Relaxed surfaces of TlAt (Cmcm)

Miller indices refer to the conventional cell with roughly a = 4.6 Å, b = 12.9 Å, c = 5.2 Å. A slab's termination, or an adsorbate's site, needn't be the most stable one. Unless it was free, the lattice is the bulk crystal's, which may come from another functional.

A (010) slab (6 At and 6 Tl atoms), relaxed in r2SCAN+rVV10:
12
Lattice="4.615 0 0 0 5.1837 0 0 0 30.9037" pbc="T T F"
At 0 3.888 7.016
Tl 2.308 1.296 7.648
Tl 2.308 3.888 10.179
At 0 1.296 10.713
At 2.308 3.888 13.61
Tl 0 1.296 14.135
Tl 0 3.888 16.769
At 2.308 1.296 17.293
At 0 3.888 20.191
Tl 2.308 1.296 20.725
Tl 2.308 3.888 23.256
At 0 1.296 23.888

A (010) slab (6 At and 6 Tl atoms), relaxed in r2SCAN+rVV10:
12
Lattice="4.615 0 0 0 5.1837 0 0 0 31.1753" pbc="T T F"
Tl 0 3.888 7.134
At 2.308 1.296 7.559
At 0 3.888 10.484
Tl 2.308 1.296 10.956
Tl 2.308 3.888 13.633
At 0 1.296 14.137
At 2.308 3.888 17.039
Tl 0 1.296 17.542
Tl 0 3.888 20.219
At 2.308 1.296 20.691
At 0 3.888 23.617
Tl 2.308 1.296 24.041

A (111) slab (10 At and 10 Tl atoms), relaxed in r2SCAN+rVV10:
20
Lattice="6.8375 0 0 -1.5575 6.7634 0 0 0 28.8019" pbc="T T F"
At 2.316 3.9 7.149
Tl 2.678 0.494 7.258
At 5.911 1.13 7.999
Tl 5.404 4.573 8.151
Tl 1.197 3.267 10.402
At 0.843 6.739 10.622
At 4.369 3.999 11.381
Tl 5.601 0.718 11.497
Tl -0.32 6.067 13.913
At 0.877 2.776 13.994
At 4.403 0.014 14.808
Tl 4.042 3.487 14.889
Tl -0.321 2.072 17.305
At -0.647 5.555 17.421
At 2.879 2.815 18.18
Tl 2.525 6.286 18.4
Tl 5.156 4.981 20.651
At 6.207 1.661 20.803
Tl 2.603 2.297 21.544
At 1.406 5.653 21.653

A (112) slab (14 At and 14 Tl atoms), relaxed in r2SCAN+rVV10:
28
Lattice="6.8375 0 0 -3.1149 10.1174 0 0 0 29.6252" pbc="T T F"
Tl -0.124 9.103 7.373
At 3.056 10.018 7.661
At 0.753 5.927 8.137
Tl 3.905 6.837 8.926
Tl 1.029 2.68 9.376
At 4.371 3.438 9.896
At -0.701 9.556 10.64
Tl 5.601 0.403 11.152
Tl -0.348 6.157 11.537
At 2.847 7.136 12.178
At 0.857 3.088 12.851
Tl 4.08 4.009 13.364
Tl -1.897 9.871 13.959
At 4.398 0.705 14.549
At -0.676 6.757 15.076
Tl 2.505 7.708 15.666
Tl -0.357 3.452 16.262
At 2.866 4.373 16.774
At 0.876 0.326 17.447
Tl 4.071 1.304 18.088
Tl -1.878 7.058 18.473
At 1.308 8.023 18.985
At -0.648 4.023 19.729
Tl 2.694 4.781 20.25
Tl -0.182 0.625 20.7
At 2.97 1.534 21.488
At 4.389 7.561 21.964
Tl 0.732 8.476 22.252

A (131) slab (12 At and 12 Tl atoms), relaxed in r2SCAN+rVV10:
24
Lattice="6.9404 0 0 -2.3372 8.2559 0 0 0 30.3176" pbc="T T F"
Tl 1.911 0.831 7.207
At 5.368 1.064 7.257
At 1.823 3.507 9.162
Tl 5.286 3.599 9.453
Tl 3.114 6.919 9.743
At -0.314 7.246 10.042
At 5.551 1.3 11.958
Tl 2.093 1.662 12.176
Tl 0.161 4.8 12.584
At 3.648 5.142 12.831
At 0.179 7.428 14.714
Tl 3.656 7.74 15.021
Tl 4.016 2.674 15.296
At 0.552 2.987 15.604
At 4.023 5.273 17.486
Tl 0.57 5.615 17.734
Tl 0.976 0.497 18.142
At 4.459 0.859 18.359
At 1.046 3.168 20.276
Tl 4.558 3.495 20.574
Tl 2.386 6.815 20.865
At -1.091 6.907 21.156
At 4.641 1.094 23.061
Tl 1.158 1.327 23.11

A (001) slab (6 At and 6 Tl atoms), relaxed in r2SCAN+rVV10:
12
Lattice="4.615 0 0 -2.3075 6.4364 0 0 0 27.4591" pbc="T T F"
At 2.308 1.491 7.018
Tl 2.308 4.935 7.168
Tl 0 1.229 9.631
At 0 4.587 9.716
At 2.308 1.723 12.393
Tl 2.308 5.107 12.443
Tl 0 1.329 15.017
At 0 4.713 15.067
At 2.308 1.85 17.743
Tl 2.308 5.207 17.828
Tl 0 1.502 20.291
At 0 4.945 20.441

A (150) slab (28 At and 28 Tl atoms), relaxed in r2SCAN+rVV10:
56
Lattice="10.3673 0 0 0 13.2114 0 0 0 30.2902" pbc="T T F"
Tl 6.53 4.701 7.29
Tl 9.008 12.41 7.518
At 1.251 10.387 7.718
At 6.54 10.245 7.772
At 8.998 2.863 8.518
At 3.956 2.973 8.499
Tl 1.471 0.693 9.325
Tl 6.297 0.643 9.399
Tl 3.797 8.836 9.435
Tl 9.174 8.742 9.525
At 1.323 6.351 9.978
At 6.469 6.43 10.098
At 3.834 12.073 11.037
At 9.122 12.147 10.961
Tl 9.134 4.525 11.472
Tl 3.839 4.56 11.51
Tl 6.501 9.882 11.743
Tl 1.281 9.792 11.844
At 1.314 2.256 12.345
At 6.467 2.274 12.369
At 3.924 8.081 13.3
At 9.036 8.052 13.339
Tl 1.309 5.793 13.891
Tl 3.899 0.508 14
Tl 9.061 0.557 13.974
Tl 6.467 5.72 13.953
At 6.514 11.466 14.736
At 1.261 11.455 14.767
At 9.106 3.998 15.523
At 3.853 3.986 15.554
Tl 1.306 1.684 16.316
Tl 6.469 1.733 16.29
Tl 3.9 9.732 16.338
Tl 9.059 9.659 16.399
At 1.331 7.401 16.951
At 6.443 7.372 16.99
At 3.9 13.179 17.921
At 9.054 13.196 17.945
Tl 9.086 5.661 18.446
Tl 3.867 5.571 18.548
Tl 1.233 10.927 18.819
Tl 6.529 10.893 18.78
At 1.246 3.305 19.33
At 6.533 3.379 19.253
At 3.898 9.022 20.193
At 9.044 9.101 20.312
Tl 1.193 6.71 20.765
Tl 4.07 1.598 20.891
Tl 6.57 6.617 20.855
Tl 8.896 1.548 20.965
At 6.412 12.479 21.791
At 1.369 12.59 21.772
At 3.827 5.207 22.518
At 9.116 5.065 22.572
Tl 1.36 3.042 22.772
Tl 3.838 10.752 23

A (110) slab (8 At and 8 Tl atoms), relaxed in r2SCAN+rVV10:
16
Lattice="5.1837 0 0 0 6.8375 0 0 0 30.9882" pbc="T T F"
Tl 1.296 2.524 7.309
At 1.296 5.927 8.075
At 3.888 2.469 9.449
Tl 3.888 5.712 10.377
Tl 1.296 1.157 11.608
At 1.296 4.389 12.608
At 3.888 0.891 13.904
Tl 3.888 4.095 14.946
Tl 1.296 6.465 16.043
At 1.296 2.832 17.085
At 3.888 6.171 18.38
Tl 3.888 2.566 19.381
Tl 1.296 4.849 20.612
At 1.296 1.254 21.539
At 3.888 4.633 22.913
Tl 3.888 1.199 23.679

A (130) slab (12 At and 12 Tl atoms), relaxed in r2SCAN+rVV10:
24
Lattice="5.1837 0 0 0 9.4524 0 0 0 32.1412" pbc="T T F"
At 3.888 2.936 7.585
Tl 3.888 8.622 7.565
At 1.296 6.546 8.137
Tl 1.296 1.215 8.953
Tl 3.888 5.107 10.066
At 3.888 9.03 10.943
At 1.296 3.211 11.56
Tl 1.296 6.945 12.102
Tl 3.888 1.832 13.537
At 3.888 5.606 14.143
At 1.296 9.222 14.703
Tl 1.296 3.621 15.486
Tl 3.888 7.837 16.655
At 3.888 2.236 17.439
At 1.296 5.852 17.998
Tl 1.296 0.174 18.604
Tl 3.888 4.514 20.04
At 3.888 8.247 20.581
At 1.296 2.429 21.198
Tl 1.296 6.351 22.075
Tl 3.888 0.791 23.188
At 3.888 4.913 24.004
Tl 1.296 2.837 24.576
At 1.296 8.522 24.556

A (112) slab (14 At and 14 Tl atoms), relaxed in r2SCAN+rVV10:
28
Lattice="6.8375 0 0 -3.1149 10.1174 0 0 0 29.47" pbc="T T F"
At -0.838 9.682 7.103
Tl 5.488 0.33 7.76
Tl -0.581 6.481 8.142
At 2.725 7.194 8.684
At 0.652 3.169 9.269
Tl 3.799 4.117 9.999
Tl -1.934 9.99 10.359
At 4.345 0.775 11.042
At -0.738 6.832 11.563
Tl 2.481 7.813 12.18
Tl -0.348 3.471 12.605
At 2.834 4.449 13.259
At 0.866 0.415 13.942
Tl 4.059 1.353 14.551
Tl -1.894 7.183 14.919
At 1.299 8.121 15.528
At -0.669 4.087 16.212
Tl 2.513 5.066 16.865
Tl 6.522 0.723 17.29
At 2.903 1.705 17.907
At -2.18 7.761 18.428
Tl 0.985 8.664 19.111
Tl 5.204 4.419 19.471
At 1.513 5.368 20.201
At 6.278 1.342 20.786
Tl 2.746 2.056 21.328
Tl 3.514 8.206 21.71
At -0.112 8.972 22.367

A (131) slab (12 At and 12 Tl atoms), relaxed in r2SCAN+rVV10:
24
Lattice="6.9404 0 0 -2.3372 8.2559 0 0 0 28.8039" pbc="T T F"
At 1.847 3.393 7.063
Tl 5.334 3.828 7.518
Tl 2.913 6.74 7.65
At -0.39 7.192 7.964
At 5.508 1.288 9.766
Tl 2.054 1.62 9.998
Tl 0.227 4.793 10.503
At 3.662 5.176 10.636
At 0.207 7.392 12.631
Tl 3.681 7.789 12.838
Tl 3.988 2.632 13.129
At 0.559 2.97 13.519
At 4.045 5.286 15.285
Tl 0.615 5.624 15.675
Tl 0.922 0.467 15.966
At 4.396 0.864 16.173
At 0.941 3.08 18.168
Tl 4.377 3.463 18.301
Tl 2.549 6.636 18.806
At -0.905 6.968 19.038
At 4.993 1.063 20.84
Tl 1.69 1.516 21.153
Tl -0.731 4.428 21.286
At 2.756 4.863 21.741

A (150) slab (14 At and 14 Tl atoms), relaxed in r2SCAN+rVV10:
28
Lattice="5.1837 0 0 0 13.2114 0 0 0 30.2902" pbc="T T F"
Tl 3.888 12.455 7.618
At 1.296 10.288 7.73
At 3.888 2.951 8.514
Tl 1.296 0.975 9.419
Tl 3.888 8.561 9.594
At 1.296 6.335 9.971
At 3.888 12.103 10.985
Tl 3.888 4.525 11.425
Tl 1.296 9.846 11.764
At 1.296 2.285 12.441
At 3.888 8.079 13.321
Tl 1.296 5.769 13.867
Tl 3.888 0.488 14.005
At 1.296 11.443 14.736
At 3.888 4.01 15.555
Tl 1.296 1.753 16.285
Tl 3.888 9.683 16.423
At 1.296 7.373 16.969
At 3.888 13.167 17.849
Tl 3.888 5.606 18.526
Tl 1.296 10.927 18.865
At 1.296 3.35 19.306
At 3.888 9.118 20.319
Tl 1.296 6.891 20.696
Tl 3.888 1.266 20.871
At 1.296 12.502 21.776
At 3.888 5.165 22.56
Tl 1.296 2.998 22.672

A (001) slab (12 At and 12 Tl atoms), relaxed in r2SCAN+rVV10:
24
Lattice="6.8375 0 0 3.1149 8.6885 0 0 0 30.051" pbc="T T F"
At 3.896 5.933 7.038
Tl 7.046 4.995 7.252
At 6.083 2.69 9.583
Tl 4.182 8.128 9.623
Tl 2.941 3.929 9.71
At 7.52 7.149 9.758
Tl 7.188 4.731 12.309
At 3.987 5.893 12.319
Tl 5.624 0.492 12.388
At 2.458 1.563 12.38
Tl 2.805 3.876 15.021
At 7.548 7.095 14.982
Tl 4.363 8.22 15.03
At 5.99 2.751 15.069
Tl 5.631 0.387 17.742
At 2.43 1.549 17.732
Tl 7.182 4.837 17.663
At 4.016 5.907 17.671
At 5.962 2.805 20.293
Tl 4.498 8.273 20.341
Tl 2.624 3.784 20.428
At 7.641 7.035 20.468
Tl 5.488 0.651 22.799
At 2.338 1.589 23.013

A (150) slab (14 At and 14 Tl atoms), relaxed in r2SCAN+rVV10:
28
Lattice="5.1837 0 0 0 13.2114 0 0 0 29.4032" pbc="T T F"
At 3.888 11.172 6.971
Tl 1.296 9.088 7.602
Tl 3.888 3.339 8.285
At 1.296 1.246 8.388
At 3.888 6.996 9.255
Tl 3.888 12.554 9.899
Tl 1.296 4.908 10.245
At 1.296 10.35 10.789
At 3.888 2.946 11.694
Tl 1.296 0.592 12.31
Tl 3.888 8.545 12.262
At 1.296 6.321 13.196
At 3.888 12.116 14.018
Tl 1.296 9.859 14.614
Tl 3.888 4.473 14.789
At 1.296 2.216 15.386
At 3.888 8.011 16.207
Tl 3.888 0.528 17.093
Tl 1.296 5.787 17.141
At 1.296 11.386 17.71
At 3.888 3.982 18.615
Tl 3.888 9.424 19.159
Tl 1.296 1.778 19.504
At 1.296 7.336 20.148
At 3.888 13.086 21.015
Tl 1.296 10.993 21.118
Tl 3.888 5.244 21.802
At 1.296 3.16 22.432

A (110) slab (8 At and 8 Tl atoms), relaxed in r2SCAN+rVV10:
16
Lattice="5.1837 0 0 0 6.8375 0 0 0 30.6854" pbc="T T F"
At 3.888 2.426 6.973
Tl 3.888 5.437 8.284
Tl 1.296 1.287 8.897
At 1.296 4.371 10.266
At 3.888 0.873 11.435
Tl 3.888 3.986 12.72
Tl 1.296 6.538 13.482
At 1.296 2.824 14.759
At 3.888 6.179 15.926
Tl 3.888 2.464 17.203
Tl 1.296 5.016 17.966
At 1.296 1.292 19.251
At 3.888 4.631 20.419
Tl 3.888 0.879 21.789
Tl 1.296 3.566 22.402
At 1.296 6.577 23.712

A (130) slab (12 At and 12 Tl atoms), relaxed in r2SCAN+rVV10:
24
Lattice="5.1837 0 0 0 9.4524 0 0 0 32.7983" pbc="T T F"
At 1.296 3.837 6.985
Tl 1.296 7.14 7.679
Tl 3.888 2.747 8.884
At 3.888 6.303 9.701
At 1.296 0.436 10.092
Tl 1.296 4.168 10.981
Tl 3.888 8.703 12.115
At 3.888 2.912 12.906
At 1.296 6.565 13.418
Tl 1.296 0.828 14.183
Tl 3.888 5.249 15.385
At 3.888 8.982 16.143
At 1.296 3.163 16.655
Tl 1.296 6.896 17.414
Tl 3.888 1.864 18.615
At 3.888 5.58 19.381
At 1.296 9.233 19.892
Tl 1.296 3.442 20.684
Tl 3.888 7.977 21.817
At 3.888 2.257 22.706
At 1.296 5.842 23.098
Tl 1.296 9.398 23.914
Tl 3.888 5.005 25.12
At 3.888 8.308 25.813

A (111) slab (10 At and 10 Tl atoms), relaxed in r2SCAN+rVV10:
20
Lattice="6.8375 0 0 -1.5575 6.7634 0 0 0 30.3965" pbc="T T F"
At 5.856 1.302 7.184
Tl -1.159 5.105 7.417
Tl 1.186 3.098 9.621
At 0.867 6.623 9.73
At 4.387 3.986 10.434
Tl 5.557 0.689 10.551
Tl -0.363 6.072 12.994
At 0.865 2.783 13.086
At 4.371 0.036 13.899
Tl 4.034 3.524 14.003
Tl -0.312 2.057 16.394
At -0.648 5.545 16.498
At 2.858 2.797 17.311
Tl 2.528 6.272 17.402
Tl 5.003 4.892 19.846
At 6.173 1.595 19.962
At 1.298 5.721 20.666
Tl 2.537 2.483 20.776
Tl 4.882 0.476 22.979
At 4.705 4.278 23.212

A (010) slab (8 At and 8 Tl atoms), relaxed in r2SCAN+rVV10 with the first 4 atoms held:
16
Lattice="4.615 0 0 0 5.1837 0 0 0 37.6117" pbc="T T F"
At 2.308 3.888 17.04
Tl 0 1.296 17.489
Tl 0 3.888 20.123
At 2.308 1.296 20.571
Tl 0 3.888 7.112
At 2.308 1.296 7.539
At 0 3.888 10.467
Tl 2.308 1.296 10.939
Tl 2.308 3.888 13.619
At 0 1.296 14.101
At 0 3.888 23.51
Tl 2.308 1.296 23.993
Tl 2.308 3.888 26.672
At 0 1.296 27.145
At 2.308 3.888 30.073
Tl 0 1.296 30.5
